Relaxed structures from a DFT study of Si2Cl6 adsorbed on W(110), with half a layer of O in threefold hollows (2×1)

They can include metastable forms and reference structures, such as a clean host or a free molecule. Learned potentials proposed many of the starting structures, and made any amorphous part.

A slab (Cl6O8Si2W64), relaxed in r2SCAN+rVV10 with the first 32 atoms held:
80
Lattice="10.9511 0 0 -3.6504 10.3248 0 0 0 29" pbc="T T F"
W 0.913 1.291 5
W 3.65 1.291 5
W 6.388 1.291 5
W 9.126 1.291 5
W 0 3.872 5
W 2.738 3.872 5
W 5.476 3.872 5
W 8.213 3.872 5
W -0.913 6.453 5
W 1.825 6.453 5
W 4.563 6.453 5
W 7.301 6.453 5
W -1.825 9.034 5
W 0.913 9.034 5
W 3.65 9.034 5
W 6.388 9.034 5
W 0 0 7.235
W 2.738 0 7.235
W 5.476 0 7.235
W 8.213 0 7.235
W -0.913 2.581 7.235
W 1.825 2.581 7.235
W 4.563 2.581 7.235
W 7.301 2.581 7.235
W -1.825 5.162 7.235
W 0.913 5.162 7.235
W 3.65 5.162 7.235
W 6.388 5.162 7.235
W -2.738 7.744 7.235
W 0 7.744 7.235
W 2.738 7.744 7.235
W 5.476 7.744 7.235
W 0.903 1.299 9.499
W 3.632 1.302 9.46
W 6.379 1.3 9.499
W 9.108 1.301 9.462
W -0.01 3.881 9.498
W 2.72 3.885 9.459
W 5.466 3.882 9.498
W 8.195 3.882 9.459
W -0.921 6.463 9.498
W 1.807 6.465 9.461
W 4.553 6.463 9.5
W 7.282 6.465 9.461
W -1.834 9.043 9.504
W 0.894 9.045 9.462
W 3.64 9.044 9.501
W 6.371 9.044 9.462
W 5.379 0.085 11.661
W 10.851 0.08 11.666
W 1.843 2.561 11.711
W 7.318 2.556 11.717
W 4.466 2.668 11.659
W 9.941 2.663 11.663
W 0.928 5.139 11.713
W 6.402 5.136 11.714
W 3.553 5.248 11.666
W 9.025 5.239 11.655
W 0.013 7.72 11.718
W 5.491 7.718 11.718
W 2.638 7.828 11.665
W 8.11 7.82 11.669
W -0.894 10.304 11.717
W 4.579 10.299 11.719
O 1.337 0.922 12.845
O -0.495 6.06 12.848
O 6.811 0.907 12.858
O 0.424 3.489 12.855
O 5.898 3.487 12.856
O 4.99 6.07 12.86
O 4.074 8.65 12.86
O -1.401 8.658 12.869
Cl 8.028 6.711 15.142
Cl 3.619 0.484 15.159
Cl 0.822 7.606 15.359
Cl 7.164 9.909 15.388
Si -2.618 8.442 16.178
Si -0.338 9.066 16.175
Cl 7.766 8.129 18.106
Cl 0.244 9.357 18.102

A slab (Cl6O8Si2W64), relaxed in r2SCAN+rVV10 with the first 32 atoms held:
80
Lattice="10.9511 0 0 -3.6504 10.3248 0 0 0 29" pbc="T T F"
W 0.913 1.291 5
W 3.65 1.291 5
W 6.388 1.291 5
W 9.126 1.291 5
W 0 3.872 5
W 2.738 3.872 5
W 5.476 3.872 5
W 8.213 3.872 5
W -0.913 6.453 5
W 1.825 6.453 5
W 4.563 6.453 5
W 7.301 6.453 5
W -1.825 9.034 5
W 0.913 9.034 5
W 3.65 9.034 5
W 6.388 9.034 5
W 0 0 7.235
W 2.738 0 7.235
W 5.476 0 7.235
W 8.213 0 7.235
W -0.913 2.581 7.235
W 1.825 2.581 7.235
W 4.563 2.581 7.235
W 7.301 2.581 7.235
W -1.825 5.162 7.235
W 0.913 5.162 7.235
W 3.65 5.162 7.235
W 6.388 5.162 7.235
W -2.738 7.744 7.235
W 0 7.744 7.235
W 2.738 7.744 7.235
W 5.476 7.744 7.235
W 0.903 1.301 9.499
W 3.633 1.302 9.462
W 6.378 1.3 9.502
W 9.108 1.303 9.459
W -0.009 3.882 9.499
W 2.72 3.883 9.461
W 5.466 3.882 9.5
W 8.195 3.885 9.459
W -0.922 6.463 9.499
W 1.807 6.463 9.46
W 4.553 6.463 9.501
W 7.282 6.465 9.462
W -1.835 9.044 9.5
W 0.895 9.046 9.461
W 3.642 9.045 9.499
W 6.37 9.044 9.46
W 5.371 0.08 11.672
W 10.853 0.083 11.659
W 1.842 2.556 11.718
W 7.319 2.56 11.715
W 4.466 2.665 11.663
W 9.941 2.669 11.658
W 0.928 5.137 11.717
W 6.403 5.141 11.717
W 3.552 5.246 11.665
W 9.027 5.247 11.665
W 0.013 7.717 11.711
W 5.49 7.72 11.717
W 2.637 7.821 11.658
W 8.114 7.826 11.666
W -0.9 10.299 11.715
W 4.579 10.303 11.712
O 1.335 0.906 12.856
O 6.821 0.917 12.854
O 0.421 3.486 12.857
O 5.899 3.492 12.856
O -0.49 6.07 12.857
O 4.984 6.07 12.86
O -1.398 8.651 12.858
O 4.067 8.654 12.853
Cl 9.457 0.438 15.038
Cl 1.276 9.47 14.985
Cl 6.021 2.16 15.887
Cl 4.713 7.746 15.951
Si 6.073 0.182 16.329
Si 4.637 9.731 16.364
Cl 5.372 10.077 18.23
Cl 1.631 10.19 18.177

A slab (Cl6O8Si2W64), relaxed in r2SCAN+rVV10 with the first 32 atoms held:
80
Lattice="10.9511 0 0 -3.6504 10.3248 0 0 0 29" pbc="T T F"
W 0.913 1.291 5
W 3.65 1.291 5
W 6.388 1.291 5
W 9.126 1.291 5
W 0 3.872 5
W 2.738 3.872 5
W 5.476 3.872 5
W 8.213 3.872 5
W -0.913 6.453 5
W 1.825 6.453 5
W 4.563 6.453 5
W 7.301 6.453 5
W -1.825 9.034 5
W 0.913 9.034 5
W 3.65 9.034 5
W 6.388 9.034 5
W 0 0 7.235
W 2.738 0 7.235
W 5.476 0 7.235
W 8.213 0 7.235
W -0.913 2.581 7.235
W 1.825 2.581 7.235
W 4.563 2.581 7.235
W 7.301 2.581 7.235
W -1.825 5.162 7.235
W 0.913 5.162 7.235
W 3.65 5.162 7.235
W 6.388 5.162 7.235
W -2.738 7.744 7.235
W 0 7.744 7.235
W 2.738 7.744 7.235
W 5.476 7.744 7.235
W 0.904 1.301 9.498
W 3.632 1.3 9.459
W 6.378 1.3 9.499
W 9.108 1.302 9.461
W -0.01 3.881 9.502
W 2.72 3.884 9.459
W 5.466 3.882 9.498
W 8.196 3.883 9.461
W -0.922 6.463 9.5
W 1.807 6.466 9.46
W 4.553 6.463 9.499
W 7.283 6.464 9.461
W -1.835 9.044 9.5
W 0.894 9.046 9.462
W 3.641 9.044 9.5
W 6.37 9.044 9.46
W 5.376 0.084 11.666
W 10.851 0.077 11.658
W 1.843 2.559 11.71
W 7.313 2.556 11.713
W 4.466 2.666 11.655
W 9.934 2.661 11.671
W 0.93 5.14 11.717
W 6.405 5.138 11.718
W 3.553 5.249 11.66
W 9.029 5.245 11.664
W 0.015 7.72 11.718
W 5.492 7.719 11.717
W 2.638 7.828 11.666
W 8.115 7.827 11.665
W -0.898 10.3 11.717
W 4.578 10.299 11.714
O 1.329 0.911 12.85
O 6.815 0.909 12.858
O 0.434 3.493 12.854
O 5.898 3.487 12.856
O -0.491 6.071 12.858
O 4.984 6.069 12.857
O -1.404 8.652 12.861
O 4.073 8.652 12.857
Cl 9.358 1.932 15.033
Cl 3.113 2.747 15.076
Cl 0.746 4.98 15.799
Cl -2.893 10.04 15.847
Si -0.067 1.506 16.329
Si 1.563 3.2 16.33
Cl 10.085 1.411 18.197
Cl 2.318 3.33 18.215

A slab (Cl6O8Si2W64), relaxed in r2SCAN+rVV10 with the first 32 atoms held:
80
Lattice="10.9511 0 0 -3.6504 10.3248 0 0 0 29" pbc="T T F"
W 0.913 1.291 5
W 3.65 1.291 5
W 6.388 1.291 5
W 9.126 1.291 5
W 0 3.872 5
W 2.738 3.872 5
W 5.476 3.872 5
W 8.213 3.872 5
W -0.913 6.453 5
W 1.825 6.453 5
W 4.563 6.453 5
W 7.301 6.453 5
W -1.825 9.034 5
W 0.913 9.034 5
W 3.65 9.034 5
W 6.388 9.034 5
W 0 0 7.235
W 2.738 0 7.235
W 5.476 0 7.235
W 8.213 0 7.235
W -0.913 2.581 7.235
W 1.825 2.581 7.235
W 4.563 2.581 7.235
W 7.301 2.581 7.235
W -1.825 5.162 7.235
W 0.913 5.162 7.235
W 3.65 5.162 7.235
W 6.388 5.162 7.235
W -2.738 7.744 7.235
W 0 7.744 7.235
W 2.738 7.744 7.235
W 5.476 7.744 7.235
W 0.903 1.3 9.499
W 3.632 1.301 9.46
W 6.379 1.301 9.498
W 9.109 1.304 9.459
W -0.009 3.882 9.5
W 2.719 3.883 9.46
W 5.466 3.883 9.499
W 8.195 3.884 9.461
W -0.923 6.463 9.5
W 1.807 6.464 9.461
W 4.554 6.462 9.502
W 7.282 6.464 9.462
W -1.835 9.044 9.5
W 0.894 9.045 9.461
W 3.64 9.043 9.498
W 6.37 9.046 9.46
W 5.378 0.083 11.663
W 10.854 0.085 11.662
W 1.839 2.555 11.715
W 7.318 2.558 11.713
W 4.462 2.66 11.658
W 9.942 2.666 11.665
W 0.929 5.137 11.718
W 6.403 5.141 11.72
W 3.549 5.242 11.666
W 9.026 5.247 11.664
W 0.013 7.718 11.717
W 5.493 7.72 11.716
W 2.635 7.823 11.664
W 8.115 7.828 11.665
W -0.896 10.3 11.718
W 4.581 10.305 11.709
O 5.897 3.48 12.845
O 4.073 8.667 12.836
O 1.335 0.908 12.857
O 6.812 0.908 12.853
O 0.425 3.49 12.859
O -0.488 6.07 12.859
O 4.979 6.077 12.868
O -1.404 8.651 12.859
Cl 3.764 3.836 15.277
Cl 2.483 7.339 15.272
Cl 6.924 4.997 15.472
Cl 5.637 8.506 15.545
Si 5.061 5.04 16.294
Si 4.238 7.244 16.314
Cl 5.196 4.352 18.203
Cl 3.851 7.807 18.23

A slab (Cl6O8Si2W64), relaxed in r2SCAN+rVV10 with the first 32 atoms held:
80
Lattice="10.9511 0 0 -3.6504 10.3248 0 0 0 29" pbc="T T F"
W 0.913 1.291 5
W 3.65 1.291 5
W 6.388 1.291 5
W 9.126 1.291 5
W 0 3.872 5
W 2.738 3.872 5
W 5.476 3.872 5
W 8.213 3.872 5
W -0.913 6.453 5
W 1.825 6.453 5
W 4.563 6.453 5
W 7.301 6.453 5
W -1.825 9.034 5
W 0.913 9.034 5
W 3.65 9.034 5
W 6.388 9.034 5
W 0 0 7.235
W 2.738 0 7.235
W 5.476 0 7.235
W 8.213 0 7.235
W -0.913 2.581 7.235
W 1.825 2.581 7.235
W 4.563 2.581 7.235
W 7.301 2.581 7.235
W -1.825 5.162 7.235
W 0.913 5.162 7.235
W 3.65 5.162 7.235
W 6.388 5.162 7.235
W -2.738 7.744 7.235
W 0 7.744 7.235
W 2.738 7.744 7.235
W 5.476 7.744 7.235
W 2.722 3.879 9.434
W 1.804 6.465 9.446
W 0.915 1.299 9.486
W 3.639 1.299 9.47
W 6.389 1.292 9.504
W 9.119 1.293 9.453
W -0.022 3.897 9.493
W 5.466 3.874 9.484
W 8.194 3.893 9.466
W 4.559 6.441 9.48
W -0.923 6.479 9.519
W 7.299 6.458 9.494
W -1.836 9.045 9.505
W 3.644 9.034 9.493
W 6.377 9.037 9.451
W 0.893 9.052 9.466
W 9.937 2.687 11.624
W 3.561 5.231 11.632
W 2.635 7.834 11.644
W 2.738 0.006 11.744
W 5.423 0.032 11.699
W 10.888 0.063 11.686
W 7.31 2.537 11.684
W 1.799 2.581 11.67
W 4.441 2.692 11.661
W 0.926 5.162 11.691
W 0.022 7.73 11.735
W 5.493 7.687 11.733
W 8.079 7.842 11.675
W 4.608 10.305 11.714
W 6.406 5.118 11.769
W 9.046 5.195 11.766
O 6.905 0.904 12.845
O 0.417 3.509 12.833
O 4.04 8.615 12.844
O 1.374 0.986 12.857
O 5.905 3.423 12.851
O 4.915 5.994 12.871
O -0.408 6.099 12.884
O -1.167 8.677 13.202
Cl 4.22 0.904 13.644
Cl 7.844 5.307 13.9
Si 6.784 8.275 14.019
Cl 9.752 0.062 14.098
Si -1.922 8.58 14.696
Cl 5.773 7.488 15.63
Cl -1.018 7.138 15.798
Cl -1.74 10.29 15.794

A slab (Cl6O8Si2W64), relaxed in rev-vdW-DF2 with the first 32 atoms held:
80
Lattice="10.9873 0 0 -3.6624 10.3589 0 0 0 29.0957" pbc="T T F"
W 0.916 1.295 5.017
W 3.662 1.295 5.017
W 6.409 1.295 5.017
W 9.156 1.295 5.017
W 0 3.885 5.017
W 2.747 3.885 5.017
W 5.494 3.885 5.017
W 8.24 3.885 5.017
W -0.916 6.474 5.017
W 1.831 6.474 5.017
W 4.578 6.474 5.017
W 7.325 6.474 5.017
W -1.831 9.064 5.017
W 0.916 9.064 5.017
W 3.662 9.064 5.017
W 6.409 9.064 5.017
W 0 0 7.259
W 2.747 0 7.259
W 5.494 0 7.259
W 8.24 0 7.259
W -0.916 2.59 7.259
W 1.831 2.59 7.259
W 4.578 2.59 7.259
W 7.325 2.59 7.259
W -1.831 5.179 7.259
W 0.916 5.179 7.259
W 3.662 5.179 7.259
W 6.409 5.179 7.259
W -2.747 7.77 7.259
W 0 7.77 7.259
W 2.747 7.77 7.259
W 5.494 7.77 7.259
W 0.904 1.304 9.528
W 3.644 1.309 9.488
W 6.399 1.305 9.529
W 9.137 1.307 9.49
W -0.011 3.894 9.527
W 2.728 3.899 9.488
W 5.483 3.895 9.528
W 8.221 3.896 9.488
W -0.925 6.485 9.527
W 1.813 6.487 9.489
W 4.567 6.485 9.529
W 7.306 6.488 9.489
W -1.841 9.073 9.532
W 0.897 9.077 9.49
W 3.651 9.074 9.53
W 6.391 9.076 9.491
W 5.392 0.093 11.699
W 10.882 0.087 11.702
W 1.843 2.574 11.743
W 7.336 2.57 11.749
W 4.476 2.684 11.697
W 9.969 2.68 11.701
W 0.926 5.161 11.745
W 6.418 5.159 11.746
W 3.56 5.272 11.703
W 9.051 5.265 11.694
W 5.503 7.749 11.749
W 0.008 7.751 11.748
W 2.642 7.86 11.702
W 8.133 7.855 11.705
W -0.903 10.342 11.747
W 4.588 10.338 11.75
O 1.342 0.928 12.889
O 6.835 0.915 12.902
O 0.427 3.505 12.899
O 5.919 3.504 12.901
O -0.493 6.087 12.893
O 5.007 6.095 12.904
O -1.403 8.692 12.91
O 4.088 8.684 12.903
Cl 3.649 0.528 15.256
Cl 8.088 6.748 15.253
Cl 0.863 7.668 15.446
Cl 7.21 9.966 15.503
Si -2.593 8.492 16.295
Si -0.306 9.13 16.28
Cl 7.833 8.173 18.238
Cl 0.298 9.423 18.214

A slab (Cl6O8Si2W64), relaxed in vdW-DF2 with the first 32 atoms held:
80
Lattice="11.2424 0 0 -3.7475 10.5994 0 0 0 29.7714" pbc="T T F"
W 0.937 1.325 5.133
W 3.747 1.325 5.133
W 6.558 1.325 5.133
W 9.369 1.325 5.133
W 0 3.975 5.133
W 2.811 3.975 5.133
W 5.622 3.975 5.133
W 8.431 3.975 5.133
W -0.937 6.625 5.133
W 1.873 6.625 5.133
W 4.684 6.625 5.133
W 7.495 6.625 5.133
W -1.874 9.274 5.133
W 0.937 9.274 5.133
W 3.747 9.274 5.133
W 6.558 9.274 5.133
W 0 0 7.428
W 2.811 0 7.428
W 5.622 0 7.428
W 8.431 0 7.428
W -0.937 2.65 7.428
W 1.873 2.65 7.428
W 4.684 2.65 7.428
W 7.495 2.65 7.428
W -1.874 5.299 7.428
W 0.937 5.299 7.428
W 3.747 5.299 7.428
W 6.558 5.299 7.428
W -2.811 7.95 7.428
W 0 7.95 7.428
W 2.811 7.95 7.428
W 5.622 7.95 7.428
W 3.728 1.338 9.71
W 9.349 1.337 9.712
W 2.792 3.989 9.711
W 8.412 3.987 9.71
W 1.855 6.637 9.711
W 7.476 6.638 9.711
W 0.918 9.287 9.711
W 6.539 9.287 9.712
W 0.928 1.335 9.753
W 6.55 1.335 9.754
W -0.008 3.984 9.753
W 5.613 3.985 9.753
W -0.944 6.635 9.752
W 4.676 6.635 9.754
W -1.881 9.284 9.755
W 3.739 9.284 9.755
W 5.507 0.093 11.973
W 11.126 0.089 11.975
W 1.904 2.622 12.024
W 7.525 2.619 12.028
W 4.57 2.743 11.972
W 10.191 2.741 11.976
W 0.966 5.27 12.025
W 6.587 5.268 12.026
W 3.633 5.392 11.977
W 9.253 5.387 11.97
W 0.027 7.92 12.026
W 5.65 7.918 12.027
W 2.694 8.041 11.975
W 8.314 8.038 11.975
W -0.907 10.57 12.024
W 4.714 10.568 12.028
O 1.378 0.932 13.172
O 6.996 0.923 13.181
O 0.44 3.573 13.18
O 6.06 3.573 13.181
O -0.5 6.217 13.175
O 5.126 6.224 13.182
O -1.433 8.876 13.189
O 4.187 8.873 13.182
Cl 3.686 0.481 15.768
Cl 8.318 6.864 15.751
Cl 0.835 7.822 15.9
Cl 7.421 10.121 15.925
Si -2.646 8.644 16.781
Si -0.337 9.289 16.779
Cl 7.983 8.363 18.738
Cl 0.289 9.55 18.735

A slab (Cl6O8Si2W64), relaxed in rev-vdW-DF2 with the first 32 atoms held:
80
Lattice="10.9873 0 0 -3.6624 10.3589 0 0 0 29.0957" pbc="T T F"
W 0.916 1.295 5.017
W 3.662 1.295 5.017
W 6.409 1.295 5.017
W 9.156 1.295 5.017
W 0 3.885 5.017
W 2.747 3.885 5.017
W 5.494 3.885 5.017
W 8.24 3.885 5.017
W -0.916 6.474 5.017
W 1.831 6.474 5.017
W 4.578 6.474 5.017
W 7.325 6.474 5.017
W -1.831 9.064 5.017
W 0.916 9.064 5.017
W 3.662 9.064 5.017
W 6.409 9.064 5.017
W 0 0 7.259
W 2.747 0 7.259
W 5.494 0 7.259
W 8.24 0 7.259
W -0.916 2.59 7.259
W 1.831 2.59 7.259
W 4.578 2.59 7.259
W 7.325 2.59 7.259
W -1.831 5.179 7.259
W 0.916 5.179 7.259
W 3.662 5.179 7.259
W 6.409 5.179 7.259
W -2.747 7.77 7.259
W 0 7.77 7.259
W 2.747 7.77 7.259
W 5.494 7.77 7.259
W 0.918 1.303 9.514
W 3.651 1.304 9.499
W 6.411 1.296 9.534
W 9.148 1.299 9.485
W -0.024 3.912 9.524
W 2.73 3.894 9.463
W 5.484 3.887 9.514
W 8.22 3.907 9.496
W -0.927 6.5 9.548
W 1.809 6.488 9.476
W 4.574 6.463 9.51
W 7.32 6.478 9.521
W -1.843 9.076 9.53
W 0.894 9.081 9.494
W 3.655 9.064 9.525
W 6.396 9.069 9.48
W 5.439 0.035 11.734
W 10.92 0.072 11.719
W 7.326 2.549 11.719
W 1.801 2.593 11.702
W 4.451 2.704 11.697
W 9.965 2.705 11.666
W 0.925 5.182 11.726
W 3.566 5.253 11.669
W 2.639 7.864 11.684
W 8.116 7.879 11.702
W 2.742 0.01 11.775
W 6.417 5.139 11.801
W 9.072 5.219 11.798
W 5.51 7.719 11.773
W 0.017 7.758 11.769
W 4.618 10.341 11.753
O 6.924 0.911 12.893
O 1.378 0.991 12.898
O 5.92 3.441 12.897
O 0.426 3.523 12.88
O 4.926 6.018 12.918
O -0.407 6.12 12.926
O 4.048 8.646 12.892
O -1.209 8.696 13.227
Cl 4.227 0.892 13.688
Cl 7.859 5.347 13.939
Cl 9.781 0.063 14.123
Si 6.775 8.259 14.07
Si -1.957 8.596 14.751
Cl 5.769 7.513 15.724
Cl -1.007 7.158 15.847
Cl -1.763 10.325 15.843

A slab (Cl6O8Si2W64), relaxed in vdW-DF2 with the first 32 atoms held:
80
Lattice="11.2424 0 0 -3.7475 10.5994 0 0 0 29.7714" pbc="T T F"
W 0.937 1.325 5.133
W 3.747 1.325 5.133
W 6.558 1.325 5.133
W 9.369 1.325 5.133
W 0 3.975 5.133
W 2.811 3.975 5.133
W 5.622 3.975 5.133
W 8.431 3.975 5.133
W -0.937 6.625 5.133
W 1.873 6.625 5.133
W 4.684 6.625 5.133
W 7.495 6.625 5.133
W -1.874 9.274 5.133
W 0.937 9.274 5.133
W 3.747 9.274 5.133
W 6.558 9.274 5.133
W 0 0 7.428
W 2.811 0 7.428
W 5.622 0 7.428
W 8.431 0 7.428
W -0.937 2.65 7.428
W 1.873 2.65 7.428
W 4.684 2.65 7.428
W 7.495 2.65 7.428
W -1.874 5.299 7.428
W 0.937 5.299 7.428
W 3.747 5.299 7.428
W 6.558 5.299 7.428
W -2.811 7.95 7.428
W 0 7.95 7.428
W 2.811 7.95 7.428
W 5.622 7.95 7.428
W 0.94 1.33 9.746
W 3.738 1.341 9.733
W 9.37 1.325 9.7
W -0.023 4.005 9.748
W 2.792 3.99 9.683
W 5.615 3.983 9.735
W 8.412 3.992 9.713
W 1.847 6.649 9.711
W 4.689 6.617 9.738
W 7.503 6.616 9.724
W 0.913 9.298 9.718
W 3.742 9.283 9.745
W 6.558 9.277 9.689
W 6.555 1.332 9.761
W -0.95 6.649 9.77
W -1.866 9.29 9.768
W 10.185 2.743 11.929
W 5.555 0.033 12.008
W 11.179 0.021 12.014
W 1.858 2.646 11.972
W 7.524 2.591 11.989
W 4.535 2.805 11.974
W 0.955 5.303 12.005
W 3.636 5.354 11.95
W 5.622 7.876 11.999
W 8.217 8.001 11.976
W 2.657 8.078 11.959
W 4.744 10.553 11.974
W 6.59 5.239 12.067
W 9.27 5.318 12.08
W 0.018 7.957 12.09
W -0.934 10.557 12.056
O 7.128 0.9 13.147
O 0.426 3.591 13.146
O 4.198 8.829 13.147
O 1.435 1.014 13.167
O 6.086 3.525 13.164
O 5.048 6.175 13.165
O -0.425 6.261 13.212
O -0.822 9.057 13.747
Cl 4.424 1.11 14.027
Cl 8.162 5.342 14.321
Si 7.41 8.518 14.518
Cl 6.554 10.579 14.685
Si -1.577 8.869 15.242
Cl 6.256 7.582 15.999
Cl -0.669 7.315 16.264
Cl -1.376 10.564 16.427
